Relaxed surfaces of BaNbO3 (Pm-3m)

Miller indices refer to the conventional cell with roughly a = 4.1 Å. A slab's termination, or an adsorbate's site, needn't be the most stable one. Unless it was free, the lattice is the bulk crystal's, which may come from another functional.

A (100) slab (4 Ba, 4 Nb and 12 O atoms), relaxed in r2SCAN+rVV10 with the first 10 atoms held:
20
Lattice="4.0887 0 0 0 4.0887 0 0 0 30.1106" pbc="T T F"
Ba 0 0 11.989
O 2.044 2.044 11.989
O 2.044 0 14.033
O 0 2.044 14.033
Nb 2.044 2.044 14.033
Ba 0 0 16.077
O 2.044 2.044 16.077
O 2.044 0 18.122
O 0 2.044 18.122
Nb 2.044 2.044 18.122
O 2.044 2.044 7.945
Ba 0 0 7.973
O 2.044 0 9.933
O 0 2.044 9.933
Nb 2.044 2.044 9.925
Ba 0 0 20.236
O 2.044 2.044 20.167
Nb 2.044 2.044 22.111
O 2.044 0 22.176
O 0 2.044 22.176

A (100) slab (8 Ba, 8 Nb and 24 O atoms), relaxed in r2SCAN+rVV10:
40
Lattice="4.0887 0 0 0 8.1775 0 0 0 32.155" pbc="T T F"
O 2.044 6.417 8.004
Ba 0 8.082 8.049
Nb 2.044 6.114 9.827
O 0 2.065 9.918
Nb 2.044 2.152 10.024
O 2.044 4.099 9.977
O 0 6.175 10.001
O 2.044 8.174 10.019
O 2.044 1.947 12
Ba 0 4.127 11.952
O 2.044 6.093 12.014
Ba 0 8.146 11.974
O 0 2.023 14.033
Nb 2.044 2.021 14.033
O 2.044 4.061 14.031
O 0 6.111 14.041
Nb 2.044 6.113 14.029
O 2.044 8.143 14.06
O 2.044 2.005 16.08
Ba 0 4.062 16.075
O 2.044 6.094 16.075
Ba 0 8.151 16.08
O 0 2.022 18.114
Nb 2.044 2.024 18.126
O 2.044 4.054 18.095
O 0 6.112 18.122
Nb 2.044 6.11 18.122
O 2.044 8.15 18.124
O 2.044 2.005 20.141
Ba 0 0.038 20.203
Ba 0 4.058 20.181
O 2.044 6.035 20.155
O 2.044 4.085 22.136
Nb 2.044 6.241 22.131
O 2.044 0.01 22.178
O 0 2.087 22.154
O 0 6.153 22.237
Nb 2.044 2.025 22.328
Ba 0 3.993 24.106
O 2.044 2.328 24.151

A (210) slab (12 Ba, 12 Nb and 36 O atoms), relaxed in r2SCAN+rVV10:
60
Lattice="8.1775 0 0 0 9.1427 0 0 0 26.7713" pbc="T T F"
O 1.978 4.258 7.978
Ba 0.116 8.98 8.006
O 1.887 7.267 8.943
O 8.105 2.497 8.957
O 4.118 2.713 9.03
Nb 2.133 2.763 8.999
O 6.311 7.041 8.975
O 6.074 0.54 9.059
Nb 6.119 2.434 9.116
Ba 4.043 5.598 9.349
Ba 0.075 5.404 9.622
O 2.034 0.843 9.686
O 6.142 3.846 10.506
Nb 6.109 8.133 10.519
Nb 2.077 8.183 10.601
O 2.008 3.574 10.739
O 4.091 8.155 10.653
O 8.162 8.297 10.66
O 2.041 6.387 11.597
O 6.13 6.446 11.617
Ba 0.054 1.79 11.667
Ba 4.044 1.783 11.67
O 6.112 0.03 12.385
Nb 6.122 4.621 12.417
O 2.051 0.008 12.474
Nb 2.046 4.602 12.523
O 4.087 4.588 12.463
O 8.168 4.597 12.464
O 6.133 2.741 13.291
Ba 4.085 7.304 13.4
Ba 8.174 7.324 13.371
O 2.044 2.745 13.48
Nb 6.135 0.884 14.248
O 4.08 0.888 14.307
O 8.176 0.898 14.308
O 6.14 5.477 14.297
Nb 2.033 0.864 14.354
O 2.023 5.456 14.387
Ba 4.143 3.695 15.104
Ba 8.133 3.703 15.101
O 2.041 8.182 15.155
O 6.13 8.242 15.174
O 6.097 1.911 16.032
O 4.073 6.331 16.111
O 0.002 6.474 16.119
Nb 6.165 6.445 16.17
O 2.053 1.639 16.265
Nb 2.02 6.495 16.252
Ba 4.164 0.082 17.15
O 6.123 4.643 17.085
Ba 8.132 9.031 17.422
O 0.029 2.772 17.741
Nb 2.03 3.051 17.655
O 1.985 4.946 17.712
Nb 6.222 2.722 17.773
O 4.016 2.989 17.814
O 5.975 7.361 17.828
O 2.222 7.587 17.796
O 6.067 1.228 18.793
Ba 4.205 5.649 18.765

A (310) slab (8 Ba, 8 Nb and 24 O atoms), relaxed in r2SCAN+rVV10 with the first 15 atoms held:
40
Lattice="4.0887 0 0 0 12.9297 0 0 0 25.4973" pbc="T T F"
O 2.044 3.232 11.132
O 2.044 9.697 11.132
Ba 0 1.293 11.779
O 0 7.758 11.779
Nb 2.044 7.758 11.779
O 2.044 5.818 12.425
O 2.044 12.283 12.425
O 0 3.879 13.072
Nb 2.044 3.879 13.072
Ba 0 10.344 13.072
O 2.044 1.939 13.718
O 2.044 8.404 13.718
O 0 0 14.365
Nb 2.044 0 14.365
Ba 0 6.465 14.365
O 0 6.487 7.989
Ba 0 12.912 8.026
Nb 2.044 6.319 8.058
O 2.044 4.45 8.423
O 2.044 10.962 8.594
O 0 2.544 9.136
Nb 2.044 2.636 9.166
Ba 0 9.14 9.192
O 2.044 0.623 9.841
O 2.044 7.19 9.792
Ba 0 5.122 10.494
Nb 2.044 11.644 10.459
O 0 11.655 10.466
O 2.044 10.969 14.878
O 2.044 4.553 14.989
O 0 9.094 15.588
Nb 2.044 9.032 15.772
Ba 0 2.466 16.004
O 2.044 0.505 16.239
O 2.044 7.152 16.251
Nb 2.044 5.141 16.817
O 0 5.251 16.824
Ba 0 11.546 16.905
O 2.044 9.963 17.36
O 2.044 3.478 17.553

A (110) slab (5 Ba, 5 Nb and 15 O atoms), relaxed in r2SCAN+rVV10:
25
Lattice="4.0887 0 0 0 5.7824 0 0 0 30.2559" pbc="T T F"
O 2.044 1.561 8.177
Ba 0 2.941 9.225
Nb 2.044 0.163 9.354
O 0 5.722 9.374
O 2.044 4.238 10.718
O 2.044 1.309 10.945
O 0 2.878 12.213
Nb 2.044 2.883 12.219
Ba 0 5.751 12.238
O 2.044 1.462 13.712
O 2.044 4.341 13.665
Nb 2.044 0.011 15.128
Ba 0 2.885 15.128
O 0 5.775 15.128
O 2.044 1.462 16.544
O 2.044 4.341 16.591
O 0 2.878 18.043
Nb 2.044 2.883 18.037
Ba 0 5.751 18.018
O 2.044 1.309 19.311
O 2.044 4.238 19.537
Nb 2.044 0.163 20.902
O 0 5.722 20.882
Ba 0 2.941 21.03
O 2.044 1.561 22.079

A (211) slab (7 Ba, 7 Nb and 21 O atoms), relaxed in r2SCAN+rVV10:
35
Lattice="5.7824 0 0 0 7.0819 0 0 0 27.4846" pbc="T T F"
O 0.083 7.028 7.487
Ba 0.082 2.285 8.675
O 2.974 2.212 8.905
Nb 0.083 5.876 8.868
O 1.528 4.709 9.463
O 4.42 4.709 9.464
Nb 2.974 3.495 10.303
O 0.082 0.03 10.374
Ba 2.974 0.012 10.471
O 1.517 2.4 11.239
O 4.431 2.4 11.239
O 2.974 4.736 12.029
Nb 0.083 1.211 12.08
Ba 0.083 4.689 12.132
O 1.53 0.001 12.906
O 4.418 0.001 12.906
O 0.083 2.361 13.742
Ba 2.974 2.361 13.742
Nb 2.974 5.902 13.742
O 1.53 4.72 14.579
O 4.418 4.72 14.579
Ba 0.083 0.033 15.353
Nb 0.083 3.511 15.404
O 2.974 7.068 15.456
O 1.517 2.321 16.246
O 4.431 2.321 16.246
Ba 2.974 4.709 17.014
O 0.082 4.691 17.11
Nb 2.974 1.227 17.181
O 1.528 0.012 18.021
O 4.42 0.012 18.021
O 2.974 2.51 18.58
Nb 0.083 5.927 18.617
Ba 0.082 2.436 18.809
O 0.083 4.776 19.998

A (100) slab (16 Ba, 16 Nb and 48 O atoms), relaxed in r2SCAN+rVV10:
80
Lattice="5.7824 0 0 0 11.5647 0 0 0 32.155" pbc="T T F"
Ba 0 0.027 8.039
O 2.891 0.263 7.988
O 0 2.629 7.988
Ba 2.891 2.865 8.039
Nb 0 2.966 9.877
O 1.463 4.317 9.915
O 4.32 4.317 9.915
O 1.428 10.139 9.915
O 4.354 10.139 9.915
Nb 2.891 11.49 9.877
O 1.446 1.446 10.028
O 4.337 1.446 10.028
Nb 2.891 5.869 10.04
O 1.446 7.228 9.996
O 4.337 7.228 9.996
Nb 0 8.587 10.04
Ba 0 0.035 11.982
O 0 2.932 12.003
Ba 2.891 2.856 11.982
O 2.891 5.715 11.993
Ba 0 5.75 11.965
O 0 8.741 11.993
Ba 2.891 8.705 11.965
O 2.891 11.524 12.003
O 1.446 1.446 14.029
O 4.337 1.446 14.029
Nb 0 2.902 14.031
Nb 2.891 5.785 14.026
O 1.446 7.228 14.002
O 4.337 7.228 14.002
Nb 0 8.671 14.026
Nb 2.891 11.554 14.031
O 1.439 4.333 14.053
O 4.343 4.333 14.053
O 1.452 10.123 14.053
O 4.33 10.123 14.053
Ba 0 0.002 16.077
O 2.891 0.017 16.075
O 0 2.874 16.075
Ba 2.891 2.889 16.077
Ba 0 5.784 16.078
O 2.891 5.799 16.08
O 0 8.656 16.08
Ba 2.891 8.671 16.078
Nb 2.891 0.002 18.129
Nb 0 2.889 18.129
O 1.452 4.341 18.102
O 4.33 4.341 18.102
Nb 2.891 5.772 18.124
O 1.446 7.228 18.126
O 4.337 7.228 18.126
Nb 0 8.684 18.124
O 1.439 10.115 18.102
O 4.343 10.115 18.102
O 1.446 1.446 18.153
O 4.337 1.446 18.153
Ba 2.891 2.923 20.19
O 0 2.959 20.162
O 2.891 5.742 20.152
Ba 0 5.817 20.173
Ba 2.891 8.639 20.173
O 0 8.714 20.152
Ba 0 11.533 20.19
O 2.891 11.497 20.162
Nb 2.891 0.087 22.115
Nb 0 2.804 22.115
O 1.446 7.228 22.127
O 4.337 7.228 22.127
O 1.446 1.446 22.159
O 4.337 1.446 22.159
O 1.428 4.356 22.24
O 4.354 4.356 22.24
O 1.463 10.1 22.24
O 4.32 10.1 22.24
Nb 2.891 5.708 22.278
Nb 0 8.748 22.278
Ba 0 5.809 24.116
Ba 2.891 8.647 24.116
O 2.891 6.045 24.167
O 0 8.411 24.167
